Relaxed structures from a DFT study of Sn at the Σ5 (210)[001] symmetric tilt grain boundary in fcc Ir

They can include metastable forms and reference structures, such as a clean host or a free molecule. Learned potentials proposed many of the starting structures, and made any amorphous part.

A slab (Ir150Sn), relaxed in r2SCAN with the first 25 atoms held:
151
Lattice="9.6125 4.2988 0 0 8.5976 0 0 0 38" pbc="T T F"
Ir 3.841 2.992 17.566
Ir 1.919 7.29 17.566
Ir 5.764 7.291 17.566
Ir 9.609 7.291 17.566
Ir 7.686 11.589 17.566
Ir 1.919 4.738 18.228
Ir 5.764 4.738 18.228
Ir 9.609 4.738 18.228
Ir 3.841 9.037 18.228
Ir 7.686 9.037 18.228
Ir 1.919 2.225 19.44
Ir 3.841 6.523 19.44
Ir 7.686 6.523 19.44
Ir 5.764 10.822 19.44
Ir 9.609 10.822 19.44
Ir 1.919 4.814 20.633
Ir 5.764 4.814 20.633
Ir 9.609 4.814 20.633
Ir 3.841 9.113 20.633
Ir 7.686 9.113 20.633
Ir 3.841 3.043 21.301
Ir 1.919 7.341 21.301
Ir 5.764 7.341 21.301
Ir 9.609 7.341 21.301
Ir 7.686 11.64 21.301
Ir -0.001 2.116 6.498
Ir 3.845 2.116 6.498
Ir 1.922 6.415 6.498
Ir 5.767 6.415 6.498
Ir 7.689 10.714 6.498
Ir 1.921 3.824 7.243
Ir 5.766 3.824 7.243
Ir 3.843 8.123 7.243
Ir 7.688 8.123 7.243
Ir 9.611 12.422 7.243
Ir 1.921 1.227 7.984
Ir 3.843 5.526 7.984
Ir 7.688 5.526 7.984
Ir 5.766 9.824 7.984
Ir 9.611 9.824 7.984
Ir 3.843 3.01 8.925
Ir 1.92 7.308 8.925
Ir 5.765 7.309 8.925
Ir 9.61 7.309 8.925
Ir 7.688 11.607 8.925
Ir 1.92 4.729 9.799
Ir 5.765 4.729 9.799
Ir 9.61 4.729 9.799
Ir 3.843 9.028 9.799
Ir 7.688 9.028 9.799
Ir 1.92 2.125 10.61
Ir 3.842 6.424 10.61
Ir 7.687 6.424 10.61
Ir 5.765 10.723 10.61
Ir 9.61 10.723 10.61
Ir 3.842 3.847 11.49
Ir 7.687 3.847 11.49
Ir 1.92 8.146 11.49
Ir 5.765 8.146 11.49
Ir 9.61 8.146 11.49
Ir 1.919 5.562 12.367
Ir 5.764 5.562 12.367
Ir 9.609 5.562 12.367
Ir 3.841 9.86 12.367
Ir 7.686 9.861 12.367
Ir 1.92 2.975 13.17
Ir 5.765 2.975 13.17
Ir 3.842 7.273 13.17
Ir 7.687 7.274 13.17
Ir 9.61 11.572 13.17
Ir 3.842 4.7 14.085
Ir 7.687 4.7 14.084
Ir 1.919 8.999 14.085
Ir 5.764 8.999 14.084
Ir 9.609 8.999 14.085
Ir 3.842 2.119 14.94
Ir 1.919 6.418 14.94
Ir 5.764 6.418 14.94
Ir 9.609 6.418 14.94
Ir 7.687 10.717 14.94
Ir 1.919 3.819 15.751
Ir 5.764 3.819 15.751
Ir 3.842 8.118 15.751
Ir 7.687 8.118 15.751
Ir 9.609 12.417 15.751
Ir 1.918 1.273 16.656
Ir 3.841 5.572 16.656
Ir 7.686 5.572 16.656
Ir 5.763 9.871 16.656
Ir 9.608 9.871 16.656
Ir 1.919 1.322 22.219
Ir 3.841 5.622 22.217
Ir 7.686 5.623 22.213
Ir 5.763 9.922 22.213
Ir 9.609 9.92 22.218
Ir 1.92 3.885 23.099
Ir 5.764 3.886 23.096
Ir 3.844 8.183 23.097
Ir 7.687 8.185 23.095
Ir 9.608 12.482 23.097
Ir 3.841 2.182 23.915
Ir 1.919 6.482 23.915
Ir 5.764 6.481 23.912
Ir 9.608 6.481 23.914
Ir 7.685 10.78 23.912
Ir 3.843 4.753 24.799
Ir 7.686 4.754 24.795
Ir 1.919 9.049 24.802
Ir 5.766 9.053 24.796
Ir 9.609 9.052 24.799
Ir 1.919 3.038 25.674
Ir 5.765 3.039 25.669
Ir 3.84 7.338 25.672
Ir 7.685 7.338 25.669
Ir 9.61 11.637 25.671
Ir -0.001 1.334 26.489
Ir 1.92 5.632 26.5
Ir 5.766 5.631 26.496
Ir 3.84 9.931 26.489
Ir 7.686 9.93 26.496
Ir 3.84 3.908 27.381
Ir 7.69 3.905 27.377
Ir 1.92 8.211 27.395
Ir 5.762 8.203 27.377
Ir 9.611 8.207 27.381
Ir 1.921 2.203 28.223
Ir 0.001 6.511 28.221
Ir 3.841 6.511 28.221
Ir 7.701 6.496 28.204
Ir 5.752 10.795 28.204
Ir 0.005 0.492 29.08
Ir 1.919 4.795 29.069
Ir 5.762 4.79 29.063
Ir 3.834 9.09 29.08
Ir 7.689 9.088 29.062
Ir 3.846 3.009 30.021
Ir 5.778 7.305 29.96
Ir 9.609 7.308 30.021
Ir 7.677 11.604 29.959
Ir 1.921 7.311 30.056
Ir 1.921 1.319 30.816
Ir 3.853 5.597 30.759
Ir 7.679 5.614 30.756
Ir 5.775 9.913 30.756
Ir 9.6 9.896 30.759
Ir 1.922 3.903 31.501
Ir 5.789 3.882 31.492
Ir 3.935 8.191 31.528
Ir 7.667 8.181 31.492
Ir 9.52 12.49 31.529
Sn 1.921 8.332 33.14
